Relaxed structures from a DFT study of Ni on Si's site in Si2N2O (Cmc21)

They can include metastable forms and reference structures, such as a clean host or a free molecule. Learned potentials proposed many of the starting structures, and made any amorphous part.

A periodic cell (N64NiO32Si63, charge -2, net moment 2 μB), relaxed in DD-r2SCAN (31.1% exact exchange):
160
Lattice="-4.4162 -8.2106 -9.6588 4.4162 8.2106 -9.6588 13.2486 2.7369 0" pbc="T T T"
N 6.371 2.066 -17.65
N 11.312 2.063 -17.658
N 1.914 -0.68 -17.649
O 8.851 1.125 -17.166
O 13.246 3.878 -17.115
Si 1.561 0.822 -16.883
Si 7.291 0.821 -16.907
Si 10.415 0.814 -16.901
Si 11.676 3.559 -16.876
N 10.793 0.653 -15.258
N 2.468 -2.06 -15.232
N 1.996 0.68 -15.24
N 6.95 0.694 -15.235
N 2.502 3.405 -15.229
N 6.351 3.439 -15.239
N 11.28 3.409 -15.237
O 8.82 4.359 -14.888
O 0.011 -1.097 -14.806
O 4.48 1.592 -14.842
O 8.836 -1.157 -14.743
Si 1.553 -0.801 -14.482
Si 7.284 -0.816 -14.486
Si 10.4 -0.824 -14.482
Si 2.936 1.907 -14.495
Si 6.017 1.929 -14.503
Si 11.688 1.918 -14.452
Si 7.299 4.673 -14.514
Si 10.37 4.661 -14.47
N 10.564 4.872 -12.857
N 2.471 -3.415 -12.82
N 6.353 -3.415 -12.826
N 1.97 -0.673 -12.834
N 6.898 -0.67 -12.825
N 10.713 -0.739 -12.807
N 11.368 1.928 -12.845
N 2.775 2.037 -12.805
N 6.357 2.074 -12.83
N 6.982 4.81 -12.832
N 15.209 7.506 -12.814
O 13.526 4.147 -12.68
O -0.014 -4.356 -12.311
O 4.423 -1.615 -12.314
O 8.839 1.12 -12.29
O 4.489 4.009 -12.282
Si 1.645 0.891 -12.152
O 8.792 6.804 -12.207
Si -1.583 -4.668 -12.071
Si 1.553 -4.651 -12.072
Si 2.853 -1.908 -12.08
Si 5.986 -1.912 -12.078
Si 7.284 0.831 -12.072
Si 10.43 0.824 -12.076
Si 2.947 3.568 -12.074
Si 6.034 3.59 -12.078
Si 7.272 6.327 -12.061
Si 10.341 6.3 -12.073
Ni 11.848 3.643 -12.029
N -1.939 -4.816 -10.402
N 1.927 -4.791 -10.408
N 6.875 -4.799 -10.418
N 6.35 -2.06 -10.415
N 2.484 -2.048 -10.416
N 1.928 0.689 -10.444
N 6.891 0.673 -10.413
N 10.765 0.655 -10.388
N 2.514 3.419 -10.419
N 6.374 3.407 -10.41
N 6.844 6.14 -10.411
N 10.75 6.162 -10.393
N 11.333 8.896 -10.402
N 15.184 8.883 -10.413
N 11.308 3.404 -10.196
O 0.008 -6.619 -9.881
O 4.406 -3.868 -9.896
O -0.005 -1.184 -9.87
O 8.827 -1.162 -9.885
O 4.42 1.597 -9.876
O 8.816 4.39 -9.875
O 4.398 7.093 -9.903
O 13.253 7.07 -9.885
Si -1.56 -6.309 -9.653
Si 1.574 -6.298 -9.654
Si 5.973 -3.558 -9.659
Si 2.842 -3.546 -9.663
Si 1.541 -0.807 -9.686
Si 7.269 -0.825 -9.662
Si 10.393 -0.83 -9.654
Si 2.847 1.906 -9.671
Si 5.986 1.913 -9.658
Si 5.961 7.386 -9.652
Si 11.679 7.374 -9.66
Si 14.819 7.376 -9.668
Si 16.084 10.129 -9.657
Si 11.671 1.914 -9.624
Si 10.401 4.641 -9.635
Si 7.264 4.66 -9.65
N -1.934 -6.165 -7.993
N 2.464 -3.401 -8.003
N 6.357 -3.415 -8.006
N 1.932 -0.66 -8.015
N 6.884 -0.672 -8.007
N 10.75 -0.708 -7.978
N 2.465 2.06 -8.006
N 6.365 2.061 -7.993
N 6.884 4.803 -7.985
N 11.31 7.535 -7.987
N 15.199 7.527 -8.009
N 11.352 2 -7.92
N 10.714 4.804 -7.938
O -0.002 -4.35 -7.49
O 4.41 -1.599 -7.507
O 8.836 1.119 -7.472
O 4.417 3.853 -7.48
O 13.229 3.89 -7.463
O 8.814 6.65 -7.46
Si 2.844 -1.896 -7.259
Si 5.976 -1.916 -7.251
Si 1.542 0.828 -7.252
Si 11.659 3.55 -7.252
Si -1.565 -4.666 -7.239
Si 1.564 -4.645 -7.244
Si 7.272 0.815 -7.238
Si 10.398 0.795 -7.218
Si 2.849 3.552 -7.245
Si 5.982 3.556 -7.238
Si 7.255 6.304 -7.232
Si 10.376 6.309 -7.227
N 6.357 -2.052 -5.611
N 2.468 -2.04 -5.594
N 1.926 0.678 -5.586
N 6.903 0.672 -5.576
N 2.481 3.401 -5.581
N 6.35 3.409 -5.575
N 11.299 3.415 -5.571
N 10.75 6.174 -5.56
N 10.749 0.656 -5.55
O -0.018 -1.137 -5.088
O 8.832 -1.146 -5.053
O 4.419 1.591 -5.066
O 8.824 4.343 -5.056
Si 10.394 -0.853 -4.81
Si 1.542 -0.821 -4.837
Si 7.261 -0.846 -4.816
Si 2.853 1.904 -4.83
Si 5.986 1.904 -4.824
Si 11.668 1.91 -4.835
Si 7.258 4.657 -4.825
Si 10.39 4.658 -4.831
N 1.885 -0.692 -3.169
N 6.881 -0.664 -3.161
N 2.489 2.03 -3.164
N 11.317 2.05 -3.164
N 6.36 2.064 -3.162
O 8.842 1.122 -2.66
O 13.24 3.885 -2.637
Si 1.554 0.813 -2.414
Si 7.272 0.815 -2.414
Si 10.404 0.802 -2.419
Si 11.677 3.555 -2.417
N 1.938 0.667 -0.751

A periodic cell (N64NiO32Si63, net moment 4 μB), relaxed in r2SCAN:
160
Lattice="-4.4423 -8.2515 -9.7119 4.4423 8.2515 -9.7119 13.327 2.7505 0" pbc="T T T"
N 1.934 -0.682 -17.742
N 6.386 2.07 -17.746
N 11.388 2.069 -17.749
O 8.892 1.159 -17.26
O 13.327 3.914 -17.231
Si 1.57 0.83 -16.984
Si 7.325 0.833 -16.995
Si 10.46 0.823 -17.002
Si 11.754 3.581 -16.992
N 2.502 -2.064 -15.315
N 1.957 0.689 -15.314
N 6.973 0.691 -15.317
N 10.833 0.669 -15.333
N 2.516 3.431 -15.316
N 6.372 3.445 -15.319
N 11.376 3.434 -15.318
O 4.471 1.576 -14.882
O 8.869 4.338 -14.901
O 8.888 -1.172 -14.819
O 0.006 -1.147 -14.83
Si 1.573 -0.818 -14.559
Si 7.322 -0.826 -14.564
Si 10.458 -0.836 -14.569
Si 2.914 1.92 -14.575
Si 6.026 1.926 -14.577
Si 11.759 1.916 -14.575
Si 7.316 4.682 -14.58
Si 10.428 4.684 -14.6
N 2.498 -3.433 -12.89
N 6.376 -3.435 -12.891
N 1.951 -0.677 -12.889
N 6.942 -0.681 -12.893
N 10.801 -0.715 -12.884
N 11.383 1.982 -12.913
N 2.654 2.06 -12.884
N 6.375 2.074 -12.897
N 6.994 4.823 -12.893
N 10.682 4.888 -12.932
N 15.278 7.556 -12.886
O 13.483 4.113 -12.488
O -0.005 -4.346 -12.388
O 4.442 -1.592 -12.39
O 8.875 1.156 -12.378
O 4.481 3.987 -12.374
O 8.849 6.781 -12.322
Si 1.642 0.862 -12.154
Ni 11.799 3.631 -12.16
Si -1.573 -4.689 -12.135
Si 1.567 -4.673 -12.138
Si 2.872 -1.922 -12.139
Si 6.011 -1.923 -12.14
Si 7.303 0.831 -12.14
Si 10.439 0.802 -12.135
Si 2.922 3.591 -12.137
Si 6.039 3.594 -12.142
Si 7.297 6.348 -12.131
Si 10.408 6.369 -12.132
N -1.939 -4.826 -10.459
N 1.934 -4.818 -10.463
N 6.938 -4.82 -10.466
N 2.502 -2.069 -10.465
N 6.378 -2.069 -10.466
N 1.967 0.684 -10.468
N 6.943 0.681 -10.466
N 10.821 0.672 -10.455
N 2.525 3.436 -10.467
N 6.398 3.428 -10.467
N 6.921 6.178 -10.46
N 10.825 6.189 -10.46
N 11.396 8.936 -10.462
N 15.265 8.932 -10.464
N 11.346 3.41 -10.385
O 0.002 -6.669 -9.956
O 4.438 -3.913 -9.961
O 8.881 -1.169 -9.964
O 0.007 -1.139 -9.963
O 8.88 4.354 -9.962
O 4.435 7.096 -9.959
O 13.334 7.082 -9.958
O 4.454 1.593 -9.949
Si -1.569 -6.339 -9.706
Si 1.572 -6.331 -9.708
Si 2.868 -3.579 -9.71
Si 6.008 -3.581 -9.713
Si 1.584 -0.819 -9.718
Si 7.311 -0.83 -9.716
Si 10.448 -0.844 -9.702
Si 2.884 1.925 -9.707
Si 6.022 1.923 -9.708
Si 11.766 1.88 -9.681
Si 7.303 4.675 -9.706
Si 10.433 4.704 -9.685
Si 6.003 7.423 -9.703
Si 11.767 7.426 -9.707
Si 14.906 7.416 -9.716
Si 16.192 10.174 -9.711
N -1.938 -6.189 -8.033
N 2.499 -3.429 -8.037
N 6.382 -3.432 -8.042
N 1.936 -0.678 -8.039
N 6.945 -0.677 -8.044
N 10.816 -0.694 -8.028
N 11.404 2.042 -8.007
N 2.503 2.069 -8.035
N 6.39 2.072 -8.034
N 6.947 4.82 -8.031
N 10.816 4.823 -8.017
N 11.392 7.571 -8.033
N 15.272 7.564 -8.042
O -0.002 -4.34 -7.544
O 4.439 -1.585 -7.547
O 8.887 1.16 -7.535
O 4.446 3.909 -7.534
O 13.32 3.914 -7.539
O 8.883 6.668 -7.531
Si -1.569 -4.678 -7.28
Si 1.568 -4.669 -7.284
Si 2.87 -1.916 -7.287
Si 6.011 -1.915 -7.298
Si 1.566 0.832 -7.285
Si 7.317 0.83 -7.282
Si 10.45 0.814 -7.266
Si 2.875 3.578 -7.281
Si 6.015 3.58 -7.279
Si 11.753 3.573 -7.276
Si 7.312 6.334 -7.276
Si 10.453 6.342 -7.27
N 2.499 -2.056 -5.611
N 6.382 -2.058 -5.631
N 1.93 0.685 -5.609
N 6.953 0.684 -5.608
N 10.812 0.674 -5.594
N 2.51 3.428 -5.606
N 6.379 3.434 -5.604
N 11.381 3.433 -5.604
N 10.82 6.192 -5.599
O -0.012 -1.163 -5.126
O 8.885 -1.171 -5.095
O 4.445 1.58 -5.104
O 8.88 4.343 -5.106
Si 1.555 -0.827 -4.86
Si 7.313 -0.834 -4.856
Si 2.874 1.914 -4.854
Si 6.015 1.919 -4.854
Si 11.748 1.917 -4.854
Si 7.309 4.675 -4.853
Si 10.45 4.675 -4.853
Si 10.456 -0.843 -4.844
N 1.899 -0.691 -3.18
N 6.936 -0.676 -3.182
N 2.508 2.051 -3.178
N 6.385 2.069 -3.179
N 11.392 2.063 -3.178
O 8.891 1.152 -2.683
O 13.32 3.927 -2.67
Si 1.559 0.826 -2.425
Si 7.32 0.831 -2.427
Si 10.462 0.82 -2.428
Si 11.752 3.579 -2.427
N 1.937 0.678 -0.751

A periodic cell (N64NiO32Si63, charge -1, net moment 3 μB), relaxed in r2SCAN:
160
Lattice="-4.4423 -8.2515 -9.7119 4.4423 8.2515 -9.7119 13.327 2.7505 0" pbc="T T T"
N 11.386 2.069 -17.75
N 1.927 -0.683 -17.742
N 6.392 2.071 -17.746
O 8.894 1.153 -17.263
O 13.323 3.914 -17.227
Si 1.567 0.829 -16.981
Si 7.327 0.828 -16.998
Si 10.464 0.82 -16.998
Si 11.749 3.579 -16.981
N 2.497 -2.064 -15.313
N 1.966 0.689 -15.315
N 6.979 0.693 -15.318
N 10.837 0.664 -15.336
N 2.518 3.429 -15.314
N 6.371 3.448 -15.318
N 11.364 3.431 -15.318
O 0.005 -1.134 -14.866
O 4.48 1.577 -14.888
O 8.865 4.348 -14.936
O 8.886 -1.175 -14.826
Si 1.563 -0.815 -14.561
Si 7.322 -0.826 -14.566
Si 10.457 -0.834 -14.564
Si 2.923 1.917 -14.572
Si 6.034 1.928 -14.576
Si 11.754 1.918 -14.556
Si 7.323 4.685 -14.584
Si 10.423 4.679 -14.574
N 2.495 -3.431 -12.889
N 6.377 -3.433 -12.893
N 1.947 -0.677 -12.891
N 6.944 -0.679 -12.893
N 10.79 -0.723 -12.881
N 11.419 1.967 -12.912
N 2.683 2.053 -12.88
N 6.384 2.076 -12.896
N 7.002 4.826 -12.896
N 10.651 4.878 -12.923
N 15.283 7.552 -12.886
O 13.503 4.148 -12.528
O -0.009 -4.351 -12.388
O 4.442 -1.593 -12.393
O 8.887 1.151 -12.375
O 4.49 3.995 -12.368
O 8.85 6.803 -12.322
Si 1.634 0.87 -12.161
Si -1.581 -4.685 -12.136
Si 1.564 -4.672 -12.137
Si 2.869 -1.917 -12.14
Si 6.012 -1.919 -12.142
Si 7.32 0.833 -12.139
Si 10.469 0.821 -12.134
Si 2.931 3.587 -12.137
Si 6.05 3.598 -12.14
Ni 11.829 3.643 -12.149
Si 7.309 6.352 -12.131
Si 10.411 6.351 -12.135
N -1.941 -4.831 -10.458
N 1.933 -4.816 -10.462
N 6.934 -4.82 -10.469
N 2.509 -2.065 -10.465
N 6.378 -2.068 -10.468
N 1.959 0.68 -10.471
N 6.945 0.681 -10.466
N 10.825 0.668 -10.45
N 2.525 3.433 -10.468
N 6.403 3.43 -10.464
N 6.915 6.178 -10.462
N 10.814 6.193 -10.458
N 11.399 8.939 -10.461
N 15.267 8.93 -10.466
N 11.403 3.43 -10.333
O 0.003 -6.669 -9.95
O 4.437 -3.914 -9.959
O 8.882 -1.176 -9.956
O 8.882 4.372 -9.952
O 4.432 7.1 -9.961
O 13.331 7.088 -9.955
O 0.006 -1.195 -9.944
O 4.453 1.595 -9.947
Si -1.57 -6.339 -9.706
Si 1.575 -6.332 -9.708
Si 2.866 -3.575 -9.712
Si 6.009 -3.579 -9.712
Si 1.565 -0.825 -9.72
Si 7.315 -0.83 -9.714
Si 10.454 -0.835 -9.706
Si 2.878 1.918 -9.71
Si 6.024 1.924 -9.709
Si 11.76 1.918 -9.695
Si 7.318 4.679 -9.705
Si 10.466 4.669 -9.701
Si 6.001 7.421 -9.704
Si 11.755 7.416 -9.713
Si 14.903 7.413 -9.717
Si 16.188 10.175 -9.71
N -1.94 -6.192 -8.033
N 2.494 -3.427 -8.038
N 6.384 -3.432 -8.044
N 1.936 -0.675 -8.041
N 6.94 -0.678 -8.044
N 10.813 -0.7 -8.025
N 11.413 2.035 -7.997
N 2.501 2.067 -8.036
N 6.393 2.071 -8.034
N 6.944 4.823 -8.029
N 10.797 4.823 -8.006
N 11.387 7.57 -8.033
N 15.276 7.562 -8.045
O -0.003 -4.348 -7.542
O 4.438 -1.589 -7.547
O 8.889 1.153 -7.53
O 4.445 3.903 -7.531
O 13.318 3.922 -7.52
O 8.875 6.686 -7.52
Si -1.572 -4.681 -7.28
Si 1.569 -4.67 -7.284
Si 2.867 -1.913 -7.288
Si 6.011 -1.92 -7.292
Si 1.56 0.832 -7.285
Si 7.318 0.826 -7.28
Si 10.458 0.815 -7.27
Si 2.873 3.576 -7.281
Si 6.017 3.579 -7.279
Si 11.744 3.575 -7.287
Si 7.308 6.336 -7.274
Si 10.445 6.337 -7.275
N 2.493 -2.055 -5.613
N 6.382 -2.062 -5.63
N 1.933 0.683 -5.608
N 6.952 0.681 -5.606
N 10.811 0.671 -5.592
N 2.507 3.425 -5.606
N 6.38 3.432 -5.604
N 11.378 3.435 -5.604
N 10.813 6.197 -5.597
O -0.014 -1.161 -5.122
O 8.885 -1.17 -5.094
O 4.446 1.583 -5.103
O 8.878 4.345 -5.099
Si 1.553 -0.827 -4.858
Si 2.873 1.914 -4.853
Si 6.018 1.917 -4.852
Si 11.744 1.92 -4.858
Si 7.307 4.677 -4.851
Si 10.45 4.677 -4.856
Si 7.309 -0.841 -4.849
Si 10.455 -0.846 -4.844
N 1.896 -0.693 -3.18
N 6.935 -0.673 -3.18
N 2.509 2.048 -3.177
N 6.388 2.072 -3.178
N 11.391 2.063 -3.179
O 8.892 1.151 -2.682
O 13.319 3.925 -2.667
Si 1.561 0.824 -2.425
Si 7.318 0.826 -2.428
Si 10.462 0.816 -2.429
Si 11.75 3.578 -2.429
N 1.938 0.677 -0.751

A periodic cell (N64NiO32Si63, charge -2, net moment 2 μB), relaxed in r2SCAN:
160
Lattice="-4.4423 -8.2515 -9.7119 4.4423 8.2515 -9.7119 13.327 2.7505 0" pbc="T T T"
N 11.388 2.071 -17.752
N 1.921 -0.685 -17.745
N 6.401 2.075 -17.745
O 8.903 1.15 -17.266
O 13.326 3.914 -17.22
Si 1.57 0.828 -16.977
Si 7.336 0.827 -16.998
Si 10.475 0.821 -16.991
Si 11.748 3.578 -16.968
N 2.491 -2.068 -15.314
N 2.002 0.684 -15.323
N 6.996 0.699 -15.316
N 10.851 0.661 -15.336
N 2.523 3.425 -15.311
N 11.357 3.427 -15.319
N 6.384 3.458 -15.32
O 8.876 4.362 -14.963
O 0.012 -1.119 -14.893
O 4.504 1.586 -14.926
O 8.888 -1.177 -14.832
Si 1.561 -0.807 -14.562
Si 7.328 -0.822 -14.564
Si 10.46 -0.828 -14.561
Si 2.951 1.916 -14.572
Si 6.049 1.937 -14.581
Si 7.346 4.693 -14.59
Si 11.762 1.93 -14.526
Si 10.438 4.678 -14.542
N 2.493 -3.433 -12.888
N 6.383 -3.434 -12.893
N 1.97 -0.677 -12.901
N 6.946 -0.675 -12.892
N 10.77 -0.739 -12.875
N 11.443 1.944 -12.906
N 2.786 2.045 -12.872
N 6.386 2.082 -12.897
N 7.024 4.831 -12.899
N 10.641 4.878 -12.916
N 15.289 7.543 -12.881
O 13.591 4.18 -12.774
O -0.013 -4.359 -12.387
O 4.449 -1.604 -12.392
O 8.89 1.146 -12.366
O 4.51 4.041 -12.36
O 8.851 6.837 -12.293
Si 1.636 0.898 -12.22
Si -1.591 -4.686 -12.137
Si 1.561 -4.672 -12.138
Si 2.87 -1.914 -12.145
Si 6.018 -1.919 -12.143
Si 7.327 0.837 -12.137
Si 10.488 0.834 -12.139
Si 2.96 3.587 -12.14
Si 6.063 3.609 -12.143
Ni 11.929 3.65 -12.087
Si 10.41 6.323 -12.138
Si 7.322 6.357 -12.128
N -1.944 -4.835 -10.457
N 1.932 -4.813 -10.462
N 6.926 -4.82 -10.471
N 2.506 -2.055 -10.471
N 6.379 -2.068 -10.469
N 1.922 0.697 -10.5
N 6.938 0.679 -10.466
N 2.534 3.439 -10.473
N 6.399 3.427 -10.463
N 6.898 6.174 -10.466
N 11.406 8.942 -10.456
N 15.266 8.93 -10.467
N 10.819 0.662 -10.443
N 10.804 6.195 -10.445
N 11.382 3.422 -10.261
O 4.433 -3.904 -9.959
O 4.426 7.11 -9.967
O 0.008 -6.667 -9.945
O -0.007 -1.211 -9.929
O 8.878 -1.184 -9.948
O 4.442 1.585 -9.94
O 8.868 4.389 -9.942
O 13.33 7.089 -9.949
Si -1.568 -6.34 -9.706
Si 1.581 -6.33 -9.707
Si 2.861 -3.564 -9.716
Si 6.007 -3.577 -9.71
Si 1.545 -0.813 -9.739
Si 7.313 -0.83 -9.713
Si 10.452 -0.834 -9.706
Si 2.861 1.914 -9.725
Si 6.015 1.921 -9.709
Si 11.742 1.923 -9.679
Si 7.309 4.68 -9.703
Si 10.461 4.659 -9.691
Si 5.997 7.421 -9.705
Si 11.748 7.409 -9.711
Si 14.904 7.412 -9.72
Si 16.183 10.177 -9.709
N 1.937 -0.665 -8.056
N -1.938 -6.196 -8.035
N 2.487 -3.419 -8.044
N 6.388 -3.433 -8.046
N 6.933 -0.678 -8.046
N 10.807 -0.711 -8.02
N 11.427 2.01 -7.963
N 2.487 2.069 -8.047
N 6.392 2.068 -8.034
N 6.934 4.825 -8.027
N 10.772 4.824 -7.982
N 11.386 7.571 -8.027
N 15.28 7.564 -8.049
O 4.437 -1.591 -7.555
O -0.001 -4.354 -7.538
O 8.888 1.144 -7.521
O 4.443 3.891 -7.529
O 13.308 3.926 -7.512
O 8.868 6.699 -7.511
Si -1.572 -4.686 -7.278
Si 1.573 -4.666 -7.282
Si 2.864 -1.904 -7.298
Si 6.011 -1.925 -7.287
Si 1.55 0.834 -7.291
Si 7.316 0.821 -7.276
Si 10.458 0.803 -7.257
Si 2.867 3.573 -7.285
Si 6.016 3.576 -7.277
Si 11.73 3.569 -7.291
Si 7.302 6.337 -7.271
Si 10.438 6.34 -7.267
N 6.387 -2.063 -5.635
N 2.492 -2.049 -5.621
N 1.931 0.683 -5.614
N 6.95 0.677 -5.603
N 10.807 0.663 -5.578
N 2.503 3.422 -5.609
N 6.381 3.428 -5.603
N 11.375 3.434 -5.598
N 10.808 6.206 -5.588
O -0.015 -1.161 -5.12
O 8.884 -1.166 -5.093
O 4.445 1.583 -5.102
O 8.877 4.347 -5.092
Si 1.552 -0.827 -4.861
Si 2.871 1.913 -4.856
Si 11.741 1.918 -4.859
Si 7.303 4.679 -4.851
Si 10.451 4.68 -4.856
Si 7.306 -0.852 -4.841
Si 10.454 -0.857 -4.836
Si 6.019 1.912 -4.849
N 1.895 -0.696 -3.183
N 6.932 -0.674 -3.174
N 2.511 2.042 -3.178
N 6.389 2.071 -3.176
N 11.391 2.059 -3.178
O 8.893 1.147 -2.682
O 13.32 3.92 -2.662
Si 1.564 0.819 -2.426
Si 7.316 0.819 -2.426
Si 10.463 0.809 -2.43
Si 11.749 3.574 -2.429
N 1.942 0.674 -0.753
